Relaxed surfaces of Rb3TaTe4 (Pnma)

Miller indices refer to the conventional cell with roughly a = 10.5 Å, b = 12.1 Å, c = 10.5 Å. A slab's termination, or an adsorbate's site, needn't be the most stable one. Unless it was free, the lattice is the bulk crystal's, which may come from another functional.

A (212) slab (60 Rb, 20 Ta and 80 Te atoms), relaxed in r2SCAN+rVV10 with the first 44 atoms held:
160
Lattice="14.8692 0 0 -7.4739 25.2265 0 0 0 35.8941" pbc="T T F"
Te -4.36 21.05 15.541
Te 8.944 17.012 15.59
Te -0.371 8.511 15.783
Te 4.064 8.562 15.947
Rb 2.435 24.901 15.988
Te 0.764 12.675 16.144
Te -1 23.507 16.198
Te 3.174 2.393 16.395
Rb -2.671 11.281 16.354
Te 7.609 2.444 16.558
Te 4.125 15.132 16.801
Te 5.69 19.169 16.752
Te 8.944 12.896 16.859
Rb -5.734 24.094 17.001
Rb 7.565 8.947 17.195
Ta -2.414 21.556 17.183
Rb -1.835 15.282 17.288
Rb 5.498 5.307 17.432
Te 11.746 2.73 17.488
Te -1 19.39 17.468
Ta 5.316 21.644 17.467
Rb 12.198 6.544 17.815
Rb 2.435 18.12 18.079
Ta 9.317 3.02 18.427
Te 0.764 5.274 18.426
Te 2.887 21.933 18.406
Rb -5.734 19.357 18.462
Rb 1.6 9.382 18.606
Ta 2.178 3.108 18.711
Rb 7.068 15.717 18.699
Rb 5.498 0.57 18.893
Te 5.69 11.768 19.035
Te 8.944 5.495 19.142
Te 10.509 9.532 19.093
Te 7.024 22.22 19.336
Rb 2.435 13.383 19.54
Te -3.409 22.27 19.499
Te 0.764 1.157 19.696
Te -1 11.989 19.75
Te -4.3 16.102 19.947
Rb 4.724 24.99 19.906
Te 0.135 16.152 20.111
Te 5.69 7.651 20.304
Te 4.125 3.614 20.353
Te -1.973 20.52 8.125
Rb 9.144 18.834 8.157
Te 3.411 19.222 8.227
Rb -4.663 22.848 9.159
Te 0.408 0.374 9.258
Te 6.896 21.398 9.275
Te 10.632 0.244 9.368
Rb 1.526 22.102 9.589
Ta 5.236 19.533 10.016
Te -1.797 16.699 10.126
Te 6.525 17.271 10.307
Rb 12.985 2.862 10.356
Ta -2.104 19.29 10.396
Te 4.445 0.66 10.451
Rb 0.262 6.757 10.529
Rb 4.835 4.288 10.756
Rb 1.928 17.406 11.05
Ta 1.968 0.957 11.23
Te 8.319 3.24 11.345
Rb 9.749 16.293 11.471
Te -4.44 19.826 11.458
Ta 9.649 0.992 11.637
Rb 5.533 23.716 11.667
Rb 9.01 6.817 11.788
Te 3.362 7.582 11.795
Te -1.616 9.704 11.896
Te 1.501 3.446 11.98
Rb -0.349 13.937 12.071
Te -0.3 20.154 12.057
Te 4.103 20.202 12.308
Te 0.775 24.265 12.641
Rb 9.997 11.263 12.665
Te 3.226 13.841 12.839
Te 6.875 9.617 12.934
Rb -2.632 22.863 12.865
Te 7.548 13.928 13.004
Te 13.037 5.537 13.123
Te -5.937 24.49 13.188
Te 11.61 1.454 13.307
Rb 1.807 10.4 13.514
Rb 7.54 20.644 13.517
Ta 5.154 7.837 13.67
Rb 5.685 1.54 13.766
Rb 5.461 16.903 13.791
Ta -2.057 8.023 13.875
Te 6.325 5.535 13.969
Te -3.171 14.237 13.989
Rb -2.561 18.133 14.249
Rb 9.905 4.356 14.623
Te 0.802 16.756 14.734
Rb 1.84 5.654 14.873
Te 10.41 8.296 14.856
Ta 9.243 14.535 14.877
Rb 1.654 20.978 14.938
Rb -0.3 1.951 15.137
Ta 2.209 14.603 15.129
Rb 5.519 12.079 15.341
Te 5.689 23.295 15.493
Te 8.944 1.369 20.401
Rb 9.114 12.585 20.553
Ta -2.444 10.06 20.766
Rb 0.064 22.713 20.757
Rb 12.979 3.686 20.956
Ta 5.39 10.129 21.017
Te 4.223 16.368 21.039
Rb -2.076 19.009 21.021
Te -1.038 7.908 21.16
Rb 4.729 20.307 21.271
Rb 2.326 6.531 21.645
Te 2.935 10.427 21.905
Te 8.309 19.129 21.925
Ta 1.822 16.641 22.019
Rb 9.173 7.761 22.103
Rb -5.921 23.124 22.128
Ta 9.48 16.827 22.224
Rb 7.093 4.02 22.377
Rb -2.042 14.264 22.38
Te 3.023 23.21 22.588
Te 5.701 0.174 22.706
Te 1.596 19.127 22.771
Te 7.085 10.735 22.89
Rb 2.396 1.801 23.029
Te 7.759 15.046 22.96
Te 11.407 10.823 23.055
Rb 4.637 13.401 23.229
Te 13.858 0.399 23.253
Te 10.531 4.462 23.586
Te 0.064 4.509 23.837
Rb 0.113 10.727 23.823
Te -1.737 21.218 23.914
Te 1.38 14.96 23.998
Te -3.597 17.082 24.099
Rb 5.624 17.847 24.106
Rb 9.101 0.948 24.227
Ta 4.985 23.672 24.257
Te 4.205 4.838 24.436
Rb 4.884 8.37 24.423
Te 6.314 21.424 24.549
Ta -2.204 23.707 24.664
Rb 12.705 7.258 24.844
Rb -5.071 20.376 25.138
Rb -0.497 17.906 25.365
Te -4.68 24.004 25.443
Ta 1.869 5.374 25.498
Rb 1.648 21.802 25.538
Te 8.109 7.392 25.587
Te 1.562 7.965 25.768
Ta 9.397 5.131 25.878
Rb 13.108 2.562 26.306
Te 4.002 24.42 26.526
Te 7.737 3.265 26.619
Te -0.644 24.29 26.636
Rb 4.427 1.816 26.735
Te 11.223 5.442 27.667
Rb 5.49 5.83 27.737
Te 1.737 4.143 27.769
